Relaxed structures: C2/m Al2O3(100) on P-4m2 AlInP2(001) [zincblende (100)]

2 cells of Al2O3(100) on 2 of AlInP2(001), with [010] along [110]; the film is strained by +0.8% and −2.6% in the plane and +0.8% along its normal. The learned potential PET-MAD placed the film on the substrate, for up to three pairs of terminations. DFT then relaxed up to 6 Å on each side of the interface, with the rest of the substrate held and the rest of the film rigid, and the same atoms of each slab alone.

The interface (40 Al, 8 In, 48 O and 16 P atoms), relaxed in r2SCAN+rVV10:
112
Lattice="3.9996 3.9996 0 -3.9996 3.9996 0 0 0 57.6" pbc="T T F"
In -0.004 0.006 6.721
P -0.002 2.36 7.023
P -0.002 5.654 7.023
Al 1.999 2.001 8.383
Al 1.997 5.999 8.381
P -2.015 4.001 9.701
P 2.019 3.999 9.703
In 0 0 11.246
In 0 4 11.246
P 0 2 12.796
P 0 5.999 12.796
Al -2 2 14.09
Al 2 2 14.09
P -2 4 15.385
P 2 4 15.385
In 0 0 16.934
In 0 4 16.934
P 0 2 18.484
P 0 5.999 18.484
Al -2 2 19.778
Al 2 2 19.778
P -2 4 21.073
P 2 4 21.073
In -0.003 3.995 22.608
In 0.003 7.99 22.637
P -0.004 2.015 24.164
P 0.004 5.969 24.172
Al -2.006 5.981 25.468
Al 2.005 5.993 25.485
P -2.379 3.995 26.791
P 2.306 3.972 26.865
In -0.053 4.019 27.311
O 0.302 3.725 29.649
O -1.615 1.712 29.721
Al 2.275 3.83 29.841
O -3.864 3.941 29.8
O -1.908 5.956 29.757
Al 0.241 1.785 29.993
Al -2.739 2.807 30.566
Al -0.789 4.842 30.59
O -1.742 3.804 31.612
O 0.262 5.798 31.598
O 2.192 3.855 31.732
O 0.206 1.868 31.789
Al -0.779 0.818 32.757
Al 1.243 2.841 32.776
O -3.666 3.721 33.547
Al -1.82 3.879 33.485
Al 0.185 5.877 33.481
O -1.658 5.725 33.553
O -1.863 1.918 33.668
O 0.14 3.925 33.675
O -1.704 3.767 35.436
O 0.295 5.767 35.436
Al -1.743 1.8 35.615
O 0.106 1.951 35.566
Al 0.256 3.8 35.615
O 2.105 3.95 35.566
Al -2.793 4.845 36.372
Al -0.794 6.845 36.372
O -3.755 3.807 37.387
O -1.755 5.807 37.387
O -1.829 1.893 37.476
O 0.171 3.893 37.476
Al -0.792 2.856 38.491
Al 1.208 4.856 38.491
Al -3.842 3.898 39.248
Al -1.842 5.898 39.248
O 0.309 1.749 39.295
O 2.309 3.749 39.295
O -1.879 3.935 39.427
O 0.121 5.935 39.427
O -3.72 3.784 41.186
O -1.721 5.783 41.186
O -1.91 1.967 41.316
O 0.089 3.967 41.316
Al -1.76 3.816 41.365
Al 0.24 5.816 41.365
Al -0.81 0.861 42.122
Al 1.19 2.861 42.122
O 0.228 1.823 43.137
O 2.228 3.823 43.137
O -1.845 3.909 43.225
O 0.155 5.909 43.225
Al -2.808 2.873 44.241
Al -0.808 4.872 44.241
O -1.707 1.765 45.045
Al 0.142 1.915 44.998
O 0.293 3.765 45.045
Al 2.141 3.915 44.998
O -3.895 3.951 45.177
O -1.895 5.951 45.177
O 0.26 1.796 46.931
O 2.26 3.796 46.931
O -1.943 3.999 47.034
O 0.057 5.999 47.034
Al -3.784 3.841 47.136
Al -1.785 5.841 47.136
Al -0.838 2.894 47.813
Al 1.162 4.894 47.813
O -1.81 1.867 48.813
O 0.19 3.867 48.813
O -3.849 3.906 49.019
O -1.849 5.906 49.019
Al -2.837 4.894 50.065
Al -0.837 6.894 50.065
Al -1.83 1.886 50.632
Al 0.17 3.886 50.632
O 0.039 2.017 50.9
O -1.705 3.762 50.874
O 2.038 4.017 50.9
O 0.294 5.761 50.874

The strained slab of C2/m Al2O3(100) alone (32 Al and 48 O atoms), relaxed in r2SCAN+rVV10:
80
Lattice="3.9996 3.9996 0 -3.9996 3.9996 0 0 0 34.56" pbc="T T F"
O -1.641 1.688 6.686
O 0.358 3.688 6.686
O -3.894 3.94 6.712
O -1.894 5.94 6.712
Al 0.229 1.817 6.949
Al 2.229 3.817 6.949
Al -2.763 2.81 7.52
Al -0.763 4.81 7.52
O -1.751 3.798 8.563
O 0.248 5.797 8.563
O 0.209 1.837 8.767
O 2.209 3.837 8.767
Al -0.763 0.81 9.768
Al 1.237 2.81 9.768
Al -1.815 3.862 10.448
Al 0.184 5.862 10.448
O -3.656 3.704 10.539
O -1.657 5.703 10.539
O -1.862 1.908 10.647
O 0.137 3.908 10.647
O -1.703 3.754 12.41
O 0.296 5.754 12.41
O 0.107 1.938 12.539
O 2.107 3.937 12.539
Al -1.742 1.787 12.588
Al 0.258 3.787 12.588
Al -2.792 4.832 13.345
Al -0.793 6.832 13.345
O -1.828 1.88 14.449
O -3.754 3.794 14.36
O 0.172 3.88 14.449
O -1.754 5.794 14.36
Al -0.791 2.843 15.465
Al 1.209 4.843 15.465
Al -3.841 3.885 16.221
Al -1.841 5.885 16.221
O 0.31 1.736 16.269
O 2.31 3.736 16.269
O -1.878 3.922 16.4
O 0.122 5.922 16.4
O -3.719 3.771 18.16
O -1.72 5.77 18.16
O -1.909 1.954 18.289
Al -1.759 3.803 18.338
O 0.091 3.954 18.289
Al 0.241 5.803 18.338
Al -0.809 0.848 19.095
Al 1.191 2.848 19.095
O 0.23 1.81 20.11
O 2.229 3.81 20.11
O -1.844 3.896 20.199
O 0.156 5.896 20.199
Al -2.807 2.86 21.215
Al -0.807 4.859 21.215
O -1.706 1.752 22.019
Al 0.143 1.902 21.971
O 0.294 3.752 22.019
Al 2.142 3.902 21.971
O -3.894 3.938 22.15
O -1.894 5.938 22.15
O 0.262 1.783 23.904
O 2.261 3.783 23.904
O -1.941 3.986 24.008
O 0.058 5.986 24.008
Al -3.783 3.828 24.11
Al -1.783 5.828 24.11
Al -0.837 2.881 24.786
Al 1.163 4.881 24.786
O -1.809 1.854 25.787
O 0.191 3.854 25.787
O -3.848 3.893 25.992
O -1.848 5.893 25.992
Al -2.836 4.881 27.038
Al -0.836 6.881 27.038
Al -1.829 1.873 27.606
Al 0.171 3.873 27.606
O -1.704 3.749 27.848
O 0.296 5.748 27.848
O 0.04 2.005 27.873
O 2.039 4.004 27.873
